Relaxed point defects in Lu3CuS5 (P2/m)

Each is one defect in a periodic cell, named by the atoms that it adds and removes. Nearby atoms may have rearranged, and its site needn't be the most stable one. Unless it was free, the lattice is the bulk crystal's, which may come from another functional.

One S vacancy (Cu16Lu48S79), relaxed in r2SCAN+rVV10:
143
Lattice="6.6307 -7.6858 -0.0386 6.6307 7.6858 -0.0386 -2.3932 0 30.5391" pbc="T T T"
Lu 13.242 0 -0.064
Lu 6.611 -3.843 -0.026
Lu 3.295 -1.921 -0.009
Lu 9.927 -1.922 -0.047
Lu 6.611 0 -0.026
Lu 3.295 1.921 -0.009
Lu 9.927 1.922 -0.047
Lu 6.611 3.843 -0.026
S 5.511 -5.764 1.494
S 8.84 -3.844 1.454
S 5.511 -1.921 1.493
S 2.208 0 1.494
S 8.841 0 1.454
S 5.511 1.921 1.493
S 8.84 3.844 1.454
S 5.511 5.764 1.494
Cu 11.108 0 2.242
Cu 4.477 -3.842 2.279
Cu 4.476 0 2.275
Cu 4.477 3.842 2.279
Cu 8.786 -3.849 3.743
Cu 8.786 0 3.742
Cu 8.786 3.849 3.743
Cu 2.151 0 3.785
S 7.716 -5.767 4.526
S 7.712 -1.927 4.511
S 11.074 0 4.535
S 7.712 1.927 4.511
S 7.716 5.767 4.526
S 4.443 -3.84 4.573
S 4.434 0 4.569
S 4.443 3.84 4.573
Lu 3.294 -1.921 6.019
Lu 9.918 -1.924 5.964
Lu 3.294 1.921 6.019
Lu 9.918 1.924 5.964
Lu 6.673 -3.847 6.08
Lu 0.043 0 6.129
Lu 6.659 0 6.055
Lu 6.673 3.847 6.08
S 8.907 -3.846 7.526
S 8.87 0 7.501
S 8.907 3.846 7.526
S 5.491 -5.775 7.591
S 5.515 -1.926 7.594
S 2.285 0 7.574
S 5.515 1.926 7.594
S 5.491 5.775 7.591
Lu 4.424 -3.88 9.19
Lu 4.46 0 9.193
Lu 10.949 0 9.155
Lu 4.424 3.88 9.19
S 9.927 -1.928 10.645
S 9.927 1.928 10.645
S 6.555 -3.932 10.695
S 3.373 -1.903 10.692
S -0.231 0 10.725
S 3.373 1.903 10.692
S 6.555 3.932 10.695
S 6.425 0 10.885
Lu 1.889 0 12.032
Lu 5.644 -2.149 12.268
Lu 5.644 2.149 12.268
Lu 8.811 -3.887 12.357
Lu 8.747 0 12.389
Lu 8.811 3.887 12.357
Lu 5.459 -5.785 12.493
Lu 5.459 5.785 12.493
S 1.17 -1.808 13.63
S 1.17 1.808 13.63
S 4.366 -3.787 13.715
S 7.726 -1.969 13.667
S 10.929 0 13.704
S 7.726 1.969 13.667
S 4.366 3.787 13.715
S 9.821 -1.924 16.738
S 6.595 0 16.748
S 9.821 1.924 16.738
S 6.604 -3.847 16.767
S 3.195 -1.916 16.765
S -0.029 0 16.808
S 3.195 1.916 16.765
S 6.604 3.847 16.767
Lu 5.428 -5.766 18.014
Lu 5.432 -1.924 18.009
Lu 8.803 0 18.047
Lu 5.432 1.924 18.009
Lu 5.428 5.766 18.014
Lu 2.178 -3.838 18.089
Lu 2.175 0 18.091
Lu 2.178 3.838 18.089
S 4.384 -3.839 19.722
S 4.387 0 19.718
S 11.01 0 19.685
S 4.384 3.839 19.722
S 7.606 -1.92 19.825
S 7.606 1.92 19.825
S 0.976 -1.921 19.868
S 0.976 1.921 19.868
Lu 6.443 -3.842 21.168
Lu -0.191 0 21.207
Lu 6.443 0 21.167
Lu 6.443 3.842 21.168
S 5.354 -5.764 22.893
S 5.354 -1.921 22.893
S 8.57 0 22.948
S 5.354 1.921 22.893
S 5.354 5.764 22.893
S 1.94 -3.843 22.986
S 1.939 0 22.986
S 1.94 3.843 22.986
Lu 4.162 -3.843 24.401
Lu 4.162 0 24.4
Lu 10.792 0 24.362
Lu 4.162 3.843 24.401
Lu 0.919 -1.921 24.499
Lu 7.549 -1.921 24.461
Lu 0.919 1.921 24.499
Lu 7.549 1.921 24.461
S 6.404 -3.843 25.914
S 6.404 0 25.914
S 6.404 3.843 25.914
S 3.131 -5.764 25.965
S 3.131 -1.921 25.965
S -0.227 0 25.952
S 3.131 1.921 25.965
S 3.131 5.764 25.965
Cu 2.064 -3.843 26.746
Cu 2.064 0 26.745
Cu 8.695 0 26.707
Cu 2.064 3.843 26.746
Cu 6.343 -3.843 28.203
Cu -0.288 0 28.242
Cu 6.343 0 28.204
Cu 6.343 3.843 28.203
S 5.314 -5.764 28.996
S 1.989 -3.843 29.032
S 5.315 -1.922 28.996
S 1.989 0 29.032
S 8.619 0 28.994
S 5.315 1.922 28.996
S 1.989 3.843 29.032
S 5.314 5.764 28.996
